Relaxed surfaces of BaSrCs2Si2Te6 (C2)

Miller indices refer to the conventional cell with roughly a = 8.1 Å, b = 13.8 Å, c = 10.0 Å, beta = 106.8°. A slab's termination, or an adsorbate's site, needn't be the most stable one. Unless it was free, the lattice is the bulk crystal's, which may come from another functional.

A (001) slab (2 Ba, 4 Cs, 4 Si, 2 Sr and 12 Te atoms), relaxed in r2SCAN with the first 14 atoms held:
24
Lattice="7.9837 0 0 -3.8977 6.9676 0 0 0 35.5704" pbc="T T F"
Ba 4.035 2.315 12.988
Sr 0.079 4.635 12.988
Si 0.001 0.004 14.167
Te -1.495 6.863 14.944
Te -1.052 2.146 14.987
Te 2.796 4.956 14.981
Cs 5.065 0.038 17.785
Cs 5.454 4.491 17.785
Te 3.889 2.431 20.626
Te 0.239 4.347 20.583
Te 3.751 6.585 20.589
Si 2.622 4.474 21.403
Sr 6.602 2.144 22.583
Ba -1.323 6.792 22.583
Cs 6.372 2.503 8.594
Te 1.145 2.109 10.982
Te -2.605 4.957 11.038
Te 1.703 6.805 10.987
Si 0 0.009 11.808
Si 2.639 4.468 23.762
Te 1.596 6.624 24.541
Te 1.288 2.495 24.583
Te 5.03 4.382 24.578
Cs 3.976 1.828 26.98

A (001) slab (4 Ba, 8 Cs, 8 Si, 4 Sr and 24 Te atoms), relaxed in r2SCAN:
48
Lattice="8.0773 0 0 0 13.7738 0 0 0 35.5704" pbc="T T F"
Cs 1.662 11.244 8.585
Cs 0.027 4.47 8.707
Te 2.378 0.146 10.966
Te 6.714 1.936 11.041
Te 2.956 4.627 11.018
Te 6.431 6.919 10.996
Te 2.696 8.738 10.988
Te 6.975 11.604 10.962
Si 4.041 6.762 11.794
Si 8.075 13.728 11.798
Ba 4.046 11.407 12.904
Sr 4.036 2.206 13.04
Sr 8.063 9.096 12.968
Ba 0.006 4.506 13.091
Si 4.04 6.822 14.155
Si 0.013 13.683 14.158
Te 5.341 8.838 14.943
Te 1.162 11.562 14.908
Te 1.311 1.894 15.03
Te 5.148 4.707 14.987
Te 1.656 6.933 14.993
Te 5.696 13.75 14.975
Cs 6.587 2.456 17.79
Cs 2.554 4.367 17.813
Cs 2.641 9.343 17.78
Cs 6.674 11.254 17.757
Te 7.917 8.781 20.541
Te 7.572 0.046 20.578
Te 3.888 1.951 20.628
Te 3.532 6.863 20.595
Te 4.08 11.594 20.584
Te 8.066 4.675 20.663
Si 1.138 6.796 21.413
Si 5.188 13.709 21.415
Sr 5.192 9.093 22.53
Ba 1.145 11.393 22.48
Sr 1.165 2.209 22.602
Ba 5.182 4.52 22.666
Si 1.153 6.841 23.772
Si 5.188 13.649 23.776
Te 2.514 8.823 24.529
Te 2.798 0.032 24.574
Te 6.533 1.852 24.582
Te 2.254 4.717 24.608
Te 6.851 7.033 24.604
Te 6.273 11.514 24.553
Cs 1.124 11.357 26.863
Cs 7.567 4.357 26.985

A (001) slab (2 Ba, 4 Cs, 4 Si, 2 Sr and 12 Te atoms), relaxed in r2SCAN with the first 8 atoms held:
24
Lattice="7.9837 0 0 -3.8977 6.9676 0 0 0 32.7726" pbc="T T F"
Cs 5.065 0.038 14.987
Cs 5.454 4.491 14.987
Te 3.889 2.431 17.828
Te 0.239 4.347 17.785
Te 3.751 6.585 17.791
Si 2.622 4.474 18.606
Sr 6.602 2.144 19.785
Ba -1.323 6.792 19.785
Te 0.674 2.281 8.426
Te -2.471 5.232 8.412
Te 1.669 6.558 8.43
Si 7.882 0.053 9.268
Ba 3.921 2.385 9.865
Sr -0.038 4.709 10.635
Si 7.887 0.054 11.609
Te 6.579 2.109 12.334
Te 2.305 0.226 12.414
Te 2.868 4.87 12.393
Si 2.629 4.481 20.972
Te 1.335 2.458 21.826
Te 5.027 4.379 21.816
Te 1.584 6.623 21.858
Cs 3.952 1.972 24.431
Cs -0.257 4.533 24.423

A (001) slab (2 Ba, 4 Cs, 4 Si, 2 Sr and 12 Te atoms), relaxed in r2SCAN with the first 8 atoms held:
24
Lattice="7.9837 0 0 -3.8977 6.9676 0 0 0 32.7726" pbc="T T F"
Cs 5.065 0.038 14.987
Cs 5.454 4.491 14.987
Te 3.889 2.431 17.828
Te 0.239 4.347 17.785
Te 3.751 6.585 17.791
Si 2.622 4.474 18.606
Sr 6.602 2.144 19.785
Ba -1.323 6.792 19.785
Te 0.751 2.252 8.422
Te -2.516 5.174 8.417
Te 1.672 6.62 8.428
Si 7.897 0.047 9.26
Ba 3.933 2.376 9.95
Sr -0.024 4.698 10.583
Si 7.9 0.044 11.605
Te 2.32 0.178 12.409
Te 6.634 2.117 12.35
Te 2.852 4.879 12.396
Si 2.629 4.479 20.972
Te 1.336 2.456 21.827
Te 5.028 4.379 21.815
Te 1.584 6.622 21.856
Cs 3.955 1.971 24.432
Cs -0.258 4.534 24.424

A (110) slab (2 Ba, 4 Cs, 4 Si, 2 Sr and 12 Te atoms), relaxed in r2SCAN with the first 9 atoms held:
24
Lattice="7.9837 0 0 -1.4608 9.9133 0 0 0 28.1753" pbc="T T F"
Te 2.386 1.903 11.397
Cs 5.155 4.647 11.961
Te -0.171 7.478 12.216
Sr 2.546 9.327 13.027
Te 6.72 1.38 13.241
Te 3.677 6.766 14.934
Ba 6.574 8.744 15.272
Te 2.96 0.709 15.974
Cs 5.544 3.528 16.271
Te -0.335 8.545 8.171
Ba 3.983 0.501 8.717
Te 6.825 2.467 9.221
Cs 1.33 5.337 9.457
Te 4.164 7.977 10.356
Si 6.594 8.79 10.415
Si -0.032 1.153 11.041
Te 0.283 6.183 17.144
Si 2.694 7.017 17.252
Si 2.562 9.293 17.868
Te 6.422 0.238 18.117
Cs 1.463 2.858 18.858
Te 4.002 5.764 18.998
Sr 6.626 7.739 19.469
Te 1.371 9.466 20.059
